Relaxed structures: Fm-3m Pd(111) on Pnma Co2Si(001)

8 cells of Pd(111) on 3 of Co2Si(001), with [1-21] along [100]; the film is strained by +0.5% and −0.4% in the plane and +0.1% along its normal. The learned potential PET-MAD placed the film on the substrate, for up to three pairs of terminations. DFT then relaxed up to 6 Å on each side of the interface, with the rest of the substrate held and the rest of the film rigid, and the same atoms of each slab alone.

The interface (Co48Pd48Si24), relaxed in r2SCAN+rVV10:
120
Lattice="0 4.7977 0 -10.9778 0 0 0 0 40.32" pbc="T T F"
Co -10.064 1.403 7.31
Co -6.404 1.403 7.31
Co -2.745 1.403 7.31
Si -10.066 3.732 7.462
Si -6.407 3.732 7.462
Si -2.747 3.732 7.462
Co -8.235 0.183 8.225
Co -4.576 0.183 8.225
Co -0.917 0.183 8.225
Co -8.236 2.614 8.58
Co -4.577 2.614 8.58
Co -0.918 2.614 8.58
Si -10.064 1.503 9.494
Si -6.405 1.503 9.494
Si -2.746 1.503 9.494
Co -10.064 3.973 9.756
Co -6.405 3.973 9.756
Co -2.745 3.973 9.756
Co -8.235 0.811 10.597
Co -4.576 0.811 10.597
Co -0.917 0.811 10.597
Si -8.233 3.324 10.879
Si -4.574 3.324 10.879
Si -0.915 3.324 10.879
Co -10.063 2.221 11.695
Co -6.404 2.221 11.695
Co -2.744 2.221 11.695
Co -10.063 4.617 12.128
Co -6.404 4.617 12.128
Co -2.745 4.617 12.128
Si -8.233 0.953 12.894
Si -4.574 0.953 12.894
Si -0.915 0.953 12.894
Co -8.233 3.225 13.18
Co -4.574 3.225 13.18
Co -0.915 3.225 13.18
Co -10.063 1.573 14.085
Co -6.404 1.573 14.085
Co -2.744 1.573 14.085
Si -10.063 3.844 14.371
Si -6.404 3.844 14.371
Si -2.744 3.844 14.371
Co -8.235 0.201 15.157
Co -4.574 0.199 15.152
Co -0.914 0.201 15.157
Co -8.236 2.589 15.583
Co -4.574 2.586 15.573
Co -0.914 2.589 15.582
Si -10.064 1.473 16.413
Si -6.408 1.47 16.41
Si -2.741 1.471 16.411
Co -10.063 4 16.678
Co -6.405 3.995 16.661
Co -2.745 3.997 16.664
Co -8.239 0.82 17.592
Co -4.575 0.812 17.574
Co -0.91 0.817 17.593
Si -8.232 3.298 17.769
Si -4.575 3.279 17.751
Si -0.917 3.295 17.764
Co -10.063 2.193 18.717
Co -6.4 2.165 18.696
Co -2.751 2.166 18.701
Co -6.402 4.587 19.034
Co -2.753 4.588 19.043
Co -10.061 4.608 19.09
Si -8.209 1.03 19.926
Si -4.578 0.991 19.902
Si -0.939 1.041 19.92
Co -8.214 3.341 19.973
Co -0.935 3.35 19.963
Co -4.579 3.352 19.955
Pd -10.095 2.228 21.469
Pd -6.028 4.526 21.667
Pd -3.212 4.539 21.698
Pd -7.324 2.144 21.923
Pd -1.91 2.162 21.891
Pd -8.773 4.628 21.94
Pd -0.469 4.637 21.946
Pd -4.624 2.085 21.992
Pd -7.343 0.531 24.134
Pd -4.625 0.495 24.114
Pd -1.903 0.542 24.128
Pd -10.11 0.578 24.148
Pd -8.76 2.935 24.107
Pd -0.487 2.936 24.1
Pd -6 2.945 24.16
Pd -3.241 2.946 24.154
Pd -8.738 1.359 26.377
Pd -5.993 1.356 26.375
Pd -3.256 1.358 26.372
Pd -0.512 1.361 26.376
Pd -10.115 3.754 26.361
Pd -7.378 3.758 26.377
Pd -4.623 3.762 26.386
Pd -1.871 3.76 26.373
Pd -10.114 2.178 28.608
Pd -7.37 2.178 28.608
Pd -4.625 2.178 28.608
Pd -1.881 2.178 28.608
Pd -8.742 4.577 28.608
Pd -5.997 4.577 28.608
Pd -3.253 4.577 28.608
Pd -0.509 4.577 28.608
Pd -10.113 0.586 30.835
Pd -7.369 0.586 30.835
Pd -4.624 0.586 30.835
Pd -1.88 0.586 30.835
Pd -8.741 2.984 30.835
Pd -5.996 2.984 30.835
Pd -3.252 2.984 30.835
Pd -0.508 2.984 30.835
Pd -8.739 1.386 33.09
Pd -5.995 1.386 33.09
Pd -3.25 1.386 33.09
Pd -0.506 1.386 33.09
Pd -10.111 3.785 33.09
Pd -7.367 3.785 33.09
Pd -4.622 3.785 33.09
Pd -1.878 3.785 33.09

The strained slab of Fm-3m Pd(111) alone (Pd48), relaxed in r2SCAN+rVV10:
48
Lattice="0 4.7977 0 -10.9778 0 0 0 0 25.6" pbc="T T F"
Pd -10.113 2.147 7.209
Pd -7.37 2.147 7.208
Pd -4.626 2.146 7.211
Pd -1.88 2.147 7.211
Pd -8.74 4.546 7.206
Pd -5.999 4.546 7.211
Pd -3.253 4.547 7.211
Pd -0.508 4.545 7.209
Pd -10.121 0.559 9.463
Pd -7.378 0.559 9.463
Pd -4.633 0.558 9.466
Pd -1.888 0.56 9.465
Pd -8.749 2.959 9.463
Pd -6.006 2.958 9.464
Pd -3.261 2.958 9.463
Pd -0.515 2.958 9.465
Pd -8.754 1.374 11.686
Pd -6.008 1.37 11.687
Pd -3.264 1.372 11.688
Pd -0.519 1.372 11.688
Pd -10.125 3.773 11.687
Pd -7.38 3.77 11.688
Pd -4.635 3.77 11.688
Pd -1.892 3.771 11.687
Pd -10.126 2.184 13.913
Pd -7.381 2.184 13.913
Pd -4.637 2.184 13.913
Pd -1.892 2.184 13.913
Pd -8.753 4.583 13.913
Pd -6.009 4.583 13.913
Pd -3.264 4.583 13.913
Pd -0.52 4.583 13.913
Pd -10.124 0.592 16.14
Pd -7.38 0.592 16.14
Pd -4.636 0.592 16.14
Pd -1.891 0.592 16.14
Pd -8.752 2.99 16.14
Pd -6.008 2.99 16.14
Pd -3.263 2.99 16.14
Pd -0.519 2.99 16.14
Pd -8.751 1.392 18.394
Pd -6.006 1.392 18.394
Pd -3.262 1.392 18.394
Pd -0.517 1.392 18.394
Pd -10.123 3.791 18.394
Pd -7.378 3.791 18.394
Pd -4.634 3.791 18.394
Pd -1.889 3.791 18.394
